Relaxed structures from a DFT study of AlHMe2 adsorbed on Ru(0001), with a full layer of H in fcc hollows

They can include metastable forms and reference structures, such as a clean host or a free molecule. Learned potentials proposed many of the starting structures, and made any amorphous part.

A slab (AlC2H23Ru64), relaxed in r2SCAN+rVV10 with the first 32 atoms held:
90
Lattice="10.788 0 0 -5.394 9.3427 0 0 0 28" pbc="T T F"
Ru 0 1.557 5
Ru 2.697 1.557 5
Ru 5.394 1.557 5
Ru 8.091 1.557 5
Ru -1.349 3.893 5
Ru 1.349 3.893 5
Ru 4.045 3.893 5
Ru 6.743 3.893 5
Ru -2.697 6.229 5
Ru 0 6.229 5
Ru 2.697 6.229 5
Ru 5.394 6.229 5
Ru -4.045 8.564 5
Ru -1.349 8.564 5
Ru 1.349 8.564 5
Ru 4.045 8.564 5
Ru 1.349 0.779 7.126
Ru 4.045 0.779 7.126
Ru 6.743 0.779 7.126
Ru 9.44 0.779 7.126
Ru 0 3.114 7.126
Ru 2.697 3.114 7.126
Ru 5.394 3.114 7.126
Ru 8.091 3.114 7.126
Ru -1.349 5.45 7.126
Ru 1.349 5.45 7.126
Ru 4.045 5.45 7.126
Ru 6.743 5.45 7.126
Ru -2.697 7.786 7.126
Ru 0 7.786 7.126
Ru 2.697 7.786 7.126
Ru 5.394 7.786 7.126
Ru 0.01 1.557 9.226
Ru 2.701 1.56 9.239
Ru 5.391 1.554 9.242
Ru 8.097 1.552 9.227
Ru -1.342 3.892 9.226
Ru 1.36 3.886 9.236
Ru 4.044 3.89 9.24
Ru 6.744 3.888 9.22
Ru -2.69 6.229 9.23
Ru 0.009 6.222 9.229
Ru 2.701 6.218 9.234
Ru 5.393 6.226 9.235
Ru -4.043 8.563 9.223
Ru -1.346 8.567 9.228
Ru 1.357 8.562 9.228
Ru 4.053 8.565 9.23
Ru 4.077 0.752 11.322
Ru 6.76 0.772 11.333
Ru 9.442 0.768 11.33
Ru -0.031 3.133 11.314
Ru 5.432 3.122 11.321
Ru 8.095 3.116 11.324
Ru -1.341 5.447 11.329
Ru 6.752 5.444 11.325
Ru 1.347 5.465 11.332
Ru 4.069 5.468 11.335
Ru -2.688 7.762 11.321
Ru 0.006 7.782 11.326
Ru 2.705 7.786 11.333
Ru 5.394 7.777 11.335
Ru 1.365 0.748 11.386
Ru 2.71 3.113 11.585
H 1.199 2.275 12.303
H 4.158 2.339 12.324
H 0.024 0.008 12.378
H 8.102 0 12.377
H 6.756 2.324 12.369
H 9.429 2.332 12.356
H -2.685 4.67 12.365
H 0.007 4.67 12.379
H 2.705 4.749 12.364
H 5.404 4.667 12.377
H -4.029 6.987 12.366
H -1.344 7.007 12.372
H 1.351 7.009 12.369
H 4.06 7.007 12.38
H -2.798 9.318 12.426
H 0.04 9.321 12.365
H 2.706 3.241 13.237
Al 2.341 1.504 13.858
H 4.887 1.332 14.464
H 0.035 2.473 14.542
C 3.948 0.899 14.812
H -1.337 9.154 14.766
C 0.72 1.722 14.94
H 0.168 0.778 14.996
H 3.821 1.17 15.866
H 0.99 2.005 15.962

A slab (AlC2H23Ru64), relaxed in r2SCAN+rVV10 with the first 32 atoms held:
90
Lattice="10.788 0 0 -5.394 9.3427 0 0 0 28" pbc="T T F"
Ru 0 1.557 5
Ru 2.697 1.557 5
Ru 5.394 1.557 5
Ru 8.091 1.557 5
Ru -1.349 3.893 5
Ru 1.349 3.893 5
Ru 4.045 3.893 5
Ru 6.743 3.893 5
Ru -2.697 6.229 5
Ru 0 6.229 5
Ru 2.697 6.229 5
Ru 5.394 6.229 5
Ru -4.045 8.564 5
Ru -1.349 8.564 5
Ru 1.349 8.564 5
Ru 4.045 8.564 5
Ru 1.349 0.779 7.126
Ru 4.045 0.779 7.126
Ru 6.743 0.779 7.126
Ru 9.44 0.779 7.126
Ru 0 3.114 7.126
Ru 2.697 3.114 7.126
Ru 5.394 3.114 7.126
Ru 8.091 3.114 7.126
Ru -1.349 5.45 7.126
Ru 1.349 5.45 7.126
Ru 4.045 5.45 7.126
Ru 6.743 5.45 7.126
Ru -2.697 7.786 7.126
Ru 0 7.786 7.126
Ru 2.697 7.786 7.126
Ru 5.394 7.786 7.126
Ru 0.015 1.558 9.235
Ru 2.695 1.557 9.236
Ru 5.397 1.556 9.222
Ru 8.097 1.558 9.22
Ru -1.34 3.892 9.238
Ru 1.353 3.887 9.248
Ru 4.046 3.889 9.237
Ru 6.746 3.89 9.222
Ru -2.692 6.224 9.224
Ru 0.007 6.217 9.228
Ru 2.697 6.218 9.231
Ru 5.396 6.228 9.224
Ru -1.343 8.564 9.226
Ru 1.353 8.566 9.231
Ru 4.048 8.561 9.229
Ru -4.043 8.579 9.256
Ru 1.355 0.779 11.333
Ru 4.057 0.755 11.318
Ru 6.748 0.774 11.329
Ru 9.436 0.753 11.319
Ru 5.437 3.114 11.317
Ru 8.061 3.115 11.319
Ru 6.746 5.449 11.323
Ru -1.357 5.47 11.328
Ru 1.355 5.488 11.328
Ru 4.066 5.475 11.327
Ru -2.684 7.777 11.328
Ru 0 7.779 11.329
Ru 2.709 7.778 11.336
Ru 5.388 7.779 11.332
Ru 0.016 3.08 11.466
Ru 2.696 3.084 11.459
H 4.137 2.301 12.308
H 9.352 2.306 12.305
H -0.016 4.709 12.31
H 2.714 4.722 12.305
H 6.748 2.333 12.382
H -2.681 4.666 12.369
H 5.388 4.66 12.367
H -4.035 7.01 12.361
H -1.341 6.996 12.383
H 1.352 7.016 12.377
H 4.053 6.996 12.392
H -2.655 9.324 12.354
H 0.012 9.337 12.365
H 2.701 9.335 12.367
H 5.359 9.328 12.35
H -0.146 3.01 13.102
H 2.874 3.07 13.091
Al 1.375 2.641 13.908
H -4.212 9.328 14.268
H 1.358 5.141 14.61
C 1.489 0.889 14.791
H 2.53 0.744 15.104
C 1.34 4.18 15.13
H 0.886 0.968 15.704
H 0.437 4.157 15.748
H 2.196 4.154 15.812

A slab (AlC2H23Ru64), relaxed in r2SCAN+rVV10 with the first 32 atoms held:
90
Lattice="10.788 0 0 -5.394 9.3427 0 0 0 28" pbc="T T F"
Ru 0 1.557 5
Ru 2.697 1.557 5
Ru 5.394 1.557 5
Ru 8.091 1.557 5
Ru -1.349 3.893 5
Ru 1.349 3.893 5
Ru 4.045 3.893 5
Ru 6.743 3.893 5
Ru -2.697 6.229 5
Ru 0 6.229 5
Ru 2.697 6.229 5
Ru 5.394 6.229 5
Ru -4.045 8.564 5
Ru -1.349 8.564 5
Ru 1.349 8.564 5
Ru 4.045 8.564 5
Ru 1.349 0.779 7.126
Ru 4.045 0.779 7.126
Ru 6.743 0.779 7.126
Ru 9.44 0.779 7.126
Ru 0 3.114 7.126
Ru 2.697 3.114 7.126
Ru 5.394 3.114 7.126
Ru 8.091 3.114 7.126
Ru -1.349 5.45 7.126
Ru 1.349 5.45 7.126
Ru 4.045 5.45 7.126
Ru 6.743 5.45 7.126
Ru -2.697 7.786 7.126
Ru 0 7.786 7.126
Ru 2.697 7.786 7.126
Ru 5.394 7.786 7.126
Ru 2.703 1.547 9.223
Ru 0.003 1.552 9.226
Ru 5.393 1.551 9.241
Ru 8.097 1.551 9.235
Ru -1.344 3.894 9.222
Ru 1.352 3.885 9.227
Ru 4.05 3.891 9.233
Ru 6.745 3.893 9.217
Ru -2.691 6.224 9.241
Ru 0.003 6.226 9.231
Ru 2.697 6.224 9.234
Ru 5.402 6.232 9.241
Ru -4.04 8.565 9.24
Ru -1.348 8.56 9.233
Ru 1.346 8.558 9.229
Ru 4.058 8.564 9.229
Ru 4.076 0.774 11.336
Ru 6.75 0.769 11.329
Ru 9.431 0.774 11.329
Ru -0.006 3.132 11.323
Ru 2.708 3.132 11.319
Ru 5.407 3.128 11.331
Ru 8.09 3.111 11.327
Ru -1.327 5.412 11.326
Ru 1.359 5.443 11.336
Ru 4.051 5.439 11.338
Ru 6.74 5.411 11.326
Ru 0.023 7.781 11.326
Ru 2.707 7.789 11.329
Ru 5.372 7.768 11.324
Ru 1.362 0.757 11.424
Ru -2.683 7.796 11.467
H 1.274 2.319 12.348
H 4.108 2.344 12.347
H -1.307 6.943 12.325
H 6.741 6.924 12.302
H 0.053 0.106 12.42
H 6.756 2.33 12.363
H 9.435 2.331 12.36
H -2.687 4.672 12.376
H 0.013 4.66 12.385
H 2.707 4.668 12.38
H 5.4 4.671 12.39
H 1.36 6.998 12.367
H 4.023 6.989 12.364
H -0.003 9.325 12.389
H 2.719 9.341 12.381
H 2.658 0.807 12.505
H -2.515 7.895 13.127
Al -3.703 9.035 13.879
H 5.374 7.097 14.382
H 3.864 0.875 14.681
C 5.676 8.047 14.826
H 4.772 8.659 14.92
C 2.824 0.833 15.015
H 2.45 1.863 15.019
H 6.034 7.843 15.84
H 2.81 0.472 16.047

A slab (AlC2H23Ru64), relaxed in r2SCAN+rVV10 with the first 32 atoms held:
90
Lattice="10.788 0 0 -5.394 9.3427 0 0 0 28" pbc="T T F"
Ru 0 1.557 5
Ru 2.697 1.557 5
Ru 5.394 1.557 5
Ru 8.091 1.557 5
Ru -1.349 3.893 5
Ru 1.349 3.893 5
Ru 4.045 3.893 5
Ru 6.743 3.893 5
Ru -2.697 6.229 5
Ru 0 6.229 5
Ru 2.697 6.229 5
Ru 5.394 6.229 5
Ru -4.045 8.564 5
Ru -1.349 8.564 5
Ru 1.349 8.564 5
Ru 4.045 8.564 5
Ru 1.349 0.779 7.126
Ru 4.045 0.779 7.126
Ru 6.743 0.779 7.126
Ru 9.44 0.779 7.126
Ru 0 3.114 7.126
Ru 2.697 3.114 7.126
Ru 5.394 3.114 7.126
Ru 8.091 3.114 7.126
Ru -1.349 5.45 7.126
Ru 1.349 5.45 7.126
Ru 4.045 5.45 7.126
Ru 6.743 5.45 7.126
Ru -2.697 7.786 7.126
Ru 0 7.786 7.126
Ru 2.697 7.786 7.126
Ru 5.394 7.786 7.126
Ru 0.011 1.558 9.223
Ru 2.7 1.554 9.242
Ru 5.393 1.554 9.241
Ru 8.097 1.554 9.23
Ru -1.338 3.889 9.241
Ru 1.356 3.886 9.23
Ru 4.051 3.894 9.24
Ru 6.743 3.889 9.216
Ru -2.688 6.23 9.234
Ru 0.01 6.223 9.228
Ru 2.703 6.222 9.232
Ru 5.394 6.225 9.225
Ru -4.04 8.561 9.226
Ru -1.349 8.569 9.231
Ru 1.354 8.562 9.232
Ru 4.055 8.565 9.229
Ru 4.074 0.758 11.322
Ru 6.753 0.774 11.336
Ru 9.426 0.765 11.32
Ru 0.002 3.132 11.333
Ru 5.432 3.121 11.322
Ru 8.077 3.116 11.327
Ru -1.338 5.449 11.33
Ru 6.749 5.445 11.325
Ru 1.345 5.461 11.327
Ru 4.075 5.477 11.332
Ru -2.683 7.768 11.327
Ru 0 7.784 11.329
Ru 2.705 7.787 11.334
Ru 5.386 7.764 11.328
Ru 1.363 0.787 11.43
Ru 2.686 3.114 11.47
H 4.117 2.374 12.306
H 9.402 2.377 12.336
H 2.733 4.739 12.327
H 6.752 2.321 12.383
H -2.688 4.67 12.365
H 0.018 4.666 12.389
H 5.396 4.667 12.377
H -4.033 6.993 12.362
H -1.344 7.009 12.38
H 1.351 7.005 12.364
H 4.056 7.007 12.388
H -5.34 9.279 12.36
H -2.797 9.331 12.416
H 0.039 9.323 12.367
H 2.702 9.341 12.378
H 0.662 1.875 12.51
H 2.511 3.211 13.129
Al 2.091 1.621 13.885
H 4.613 1.031 14.37
H -0.008 2.943 14.673
C 3.639 0.877 14.836
H -0.172 1.23 15.027
C 0.541 2.062 15.015
H -1.877 9.141 14.977
H 3.671 1.331 15.833
H 0.862 2.237 16.046

A slab (AlC2H23Ru64), relaxed in r2SCAN+rVV10 with the first 32 atoms held:
90
Lattice="10.788 0 0 -5.394 9.3427 0 0 0 28" pbc="T T F"
Ru 0 1.557 5
Ru 2.697 1.557 5
Ru 5.394 1.557 5
Ru 8.091 1.557 5
Ru -1.349 3.893 5
Ru 1.349 3.893 5
Ru 4.045 3.893 5
Ru 6.743 3.893 5
Ru -2.697 6.229 5
Ru 0 6.229 5
Ru 2.697 6.229 5
Ru 5.394 6.229 5
Ru -4.045 8.564 5
Ru -1.349 8.564 5
Ru 1.349 8.564 5
Ru 4.045 8.564 5
Ru 1.349 0.779 7.126
Ru 4.045 0.779 7.126
Ru 6.743 0.779 7.126
Ru 9.44 0.779 7.126
Ru 0 3.114 7.126
Ru 2.697 3.114 7.126
Ru 5.394 3.114 7.126
Ru 8.091 3.114 7.126
Ru -1.349 5.45 7.126
Ru 1.349 5.45 7.126
Ru 4.045 5.45 7.126
Ru 6.743 5.45 7.126
Ru -2.697 7.786 7.126
Ru 0 7.786 7.126
Ru 2.697 7.786 7.126
Ru 5.394 7.786 7.126
Ru 0.012 1.55 9.236
Ru 2.695 1.554 9.241
Ru 5.395 1.552 9.22
Ru 8.097 1.556 9.226
Ru -1.339 3.886 9.229
Ru 1.353 3.882 9.234
Ru 4.044 3.89 9.235
Ru 6.749 3.893 9.23
Ru -2.694 6.231 9.228
Ru 0.008 6.226 9.228
Ru 2.704 6.229 9.23
Ru 5.397 6.227 9.224
Ru -4.042 8.567 9.24
Ru -1.351 8.561 9.242
Ru 1.355 8.559 9.226
Ru 4.056 8.564 9.227
Ru 4.083 0.786 11.32
Ru 6.747 0.78 11.324
Ru 9.408 0.797 11.314
Ru -0.002 3.129 11.332
Ru 2.72 3.132 11.335
Ru 5.403 3.108 11.325
Ru 8.099 3.111 11.329
Ru -1.342 5.445 11.326
Ru 4.045 5.441 11.335
Ru 6.751 5.426 11.32
Ru 1.357 5.45 11.333
Ru -2.666 7.759 11.323
Ru 0.018 7.779 11.333
Ru 2.699 7.775 11.33
Ru 5.41 7.755 11.383
Ru 1.36 0.777 11.588
H 2.811 0.002 12.323
H 5.245 9.284 12.304
H -1.342 2.334 12.38
H 4.055 2.332 12.377
H 6.755 2.334 12.365
H 1.357 2.416 12.363
H -2.693 4.67 12.372
H 0.002 4.673 12.369
H 2.711 4.671 12.38
H 5.41 4.652 12.366
H -1.306 6.985 12.364
H 1.359 7.007 12.377
H 4.065 7.014 12.377
H 6.647 6.979 12.425
H 0.013 9.331 12.369
H 2.688 9.339 12.356
H 1.355 0.908 13.241
Al -4.371 8.505 13.857
H 9.452 0.015 14.536
H -1.818 8.377 14.463
H -2.622 6.844 14.773
C -2.751 7.93 14.81
C 4.795 8.665 14.947
H 4.304 7.691 15.045
H -2.885 8.204 15.862
H 5.06 8.999 15.955

A slab (AlC2H23Ru64), relaxed in rev-vdW-DF2 with the first 32 atoms held:
90
Lattice="10.8452 0 0 -5.4226 9.3922 0 0 0 28.1484" pbc="T T F"
Ru 0 1.565 5.027
Ru 2.711 1.565 5.027
Ru 5.423 1.565 5.027
Ru 8.134 1.565 5.027
Ru -1.356 3.914 5.027
Ru 1.356 3.914 5.027
Ru 4.066 3.914 5.027
Ru 6.779 3.914 5.027
Ru -2.711 6.262 5.027
Ru 0 6.262 5.027
Ru 2.711 6.262 5.027
Ru 5.423 6.262 5.027
Ru -4.066 8.609 5.027
Ru -1.356 8.609 5.027
Ru 1.356 8.609 5.027
Ru 4.066 8.609 5.027
Ru 1.356 0.783 7.164
Ru 4.066 0.783 7.164
Ru 6.779 0.783 7.164
Ru 9.49 0.783 7.164
Ru 0 3.131 7.164
Ru 2.711 3.131 7.164
Ru 5.423 3.131 7.164
Ru 8.134 3.131 7.164
Ru -1.356 5.479 7.164
Ru 1.356 5.479 7.164
Ru 4.066 5.479 7.164
Ru 6.779 5.479 7.164
Ru -2.711 7.827 7.164
Ru 0 7.827 7.164
Ru 2.711 7.827 7.164
Ru 5.423 7.827 7.164
Ru 0.003 1.56 9.276
Ru 2.717 1.555 9.273
Ru 5.422 1.56 9.287
Ru 8.14 1.56 9.282
Ru -1.352 3.914 9.271
Ru 1.359 3.905 9.276
Ru 4.072 3.911 9.28
Ru 6.782 3.913 9.266
Ru -2.705 6.257 9.29
Ru 0.003 6.259 9.279
Ru 2.712 6.257 9.282
Ru 5.43 6.265 9.287
Ru -4.061 8.611 9.29
Ru -1.355 8.605 9.282
Ru 1.354 8.604 9.277
Ru 4.079 8.609 9.277
Ru 4.096 0.778 11.393
Ru 6.786 0.774 11.389
Ru 9.481 0.778 11.388
Ru -0.006 3.147 11.383
Ru 2.721 3.148 11.378
Ru 5.435 3.144 11.389
Ru 8.133 3.127 11.386
Ru -1.334 5.444 11.386
Ru 6.775 5.443 11.385
Ru 1.366 5.472 11.395
Ru 4.071 5.469 11.396
Ru 0.021 7.822 11.386
Ru 2.719 7.83 11.387
Ru 5.401 7.81 11.382
Ru 1.371 0.761 11.482
Ru -2.699 7.838 11.513
H 1.283 2.336 12.419
H 6.789 2.342 12.432
H 9.487 2.343 12.429
H 4.129 2.359 12.415
H -2.703 4.699 12.442
H 2.721 4.694 12.447
H -1.308 6.98 12.396
H 1.368 7.037 12.435
H 4.046 7.027 12.432
H 6.764 6.963 12.375
H 2.73 9.391 12.448
H 0.042 0.091 12.478
H 0.013 4.686 12.452
H 5.428 4.694 12.456
H -0.003 9.375 12.455
H 2.68 0.822 12.575
H -2.537 7.934 13.193
Al -3.7 9.093 13.97
H 5.3 7.248 14.438
H 3.925 0.897 14.733
C 5.715 8.136 14.933
C 2.892 0.824 15.105
H 4.876 8.824 15.132
H 2.492 1.851 15.165
H 6.121 7.823 15.91
H 2.917 0.414 16.127

A slab (AlC2H23Ru64), relaxed in vdW-DF2 with the first 32 atoms held:
90
Lattice="11.1785 0 0 -5.5893 9.6809 0 0 0 29.0136" pbc="T T F"
Ru 0 1.613 5.181
Ru 2.795 1.613 5.181
Ru 5.589 1.613 5.181
Ru 8.384 1.613 5.181
Ru -1.398 4.034 5.181
Ru 1.398 4.034 5.181
Ru 4.191 4.034 5.181
Ru 6.987 4.034 5.181
Ru -2.795 6.455 5.181
Ru 0 6.455 5.181
Ru 2.795 6.455 5.181
Ru 5.589 6.455 5.181
Ru -4.191 8.874 5.181
Ru -1.398 8.874 5.181
Ru 1.398 8.874 5.181
Ru 4.191 8.874 5.181
Ru 1.398 0.807 7.384
Ru 4.191 0.807 7.384
Ru 6.987 0.807 7.384
Ru 9.782 0.807 7.384
Ru 0 3.227 7.384
Ru 2.795 3.227 7.384
Ru 5.589 3.227 7.384
Ru 8.384 3.227 7.384
Ru -1.398 5.647 7.384
Ru 1.398 5.647 7.384
Ru 4.191 5.647 7.384
Ru 6.987 5.647 7.384
Ru -2.795 8.068 7.384
Ru 0 8.068 7.384
Ru 2.795 8.068 7.384
Ru 5.589 8.068 7.384
Ru 0.007 1.607 9.582
Ru 2.798 1.603 9.562
Ru 5.582 1.605 9.586
Ru 8.391 1.61 9.556
Ru -1.393 4.031 9.551
Ru 1.4 4.029 9.557
Ru 4.196 4.034 9.563
Ru 6.988 4.033 9.557
Ru 2.796 6.449 9.566
Ru -2.791 6.457 9.58
Ru 0.005 6.451 9.557
Ru 5.599 6.457 9.564
Ru -4.183 8.874 9.583
Ru -1.398 8.871 9.562
Ru 1.401 8.869 9.561
Ru 4.204 8.874 9.563
Ru 4.202 0.809 11.71
Ru 7.005 0.798 11.74
Ru 9.754 0.808 11.739
Ru 2.819 3.237 11.726
Ru 5.593 3.241 11.744
Ru 8.388 3.226 11.733
Ru -0.023 3.261 11.73
Ru -1.371 5.602 11.729
Ru 1.403 5.645 11.744
Ru 4.207 5.64 11.748
Ru 6.975 5.617 11.739
Ru 5.559 8.041 11.729
Ru 0.025 8.073 11.724
Ru 2.8 8.074 11.743
Ru 1.454 0.794 11.865
Ru -2.773 8.111 11.861
H 11.135 0.01 12.689
H 1.358 2.493 12.68
H -1.351 7.185 12.682
H 6.968 7.217 12.693
H -1.388 2.41 12.767
H 4.194 2.423 12.756
H 6.99 2.416 12.754
H 0.013 4.845 12.794
H 2.804 4.842 12.762
H 5.591 4.84 12.796
H -2.792 4.853 12.763
H 1.406 7.258 12.762
H 4.18 7.251 12.773
H 0.01 9.675 12.753
H 2.799 9.674 12.79
H 1.702 0.83 13.568
H -2.618 8.306 13.56
Al -3.266 9.396 14.735
H 4.484 1.171 15.009
H 5.636 8.16 15.03
C 3.852 0.56 15.657
C -4.754 8.526 15.693
H -1.102 9.471 16.109
H -4.385 7.672 16.272
H -5.211 9.224 16.402
H 3.489 1.199 16.47
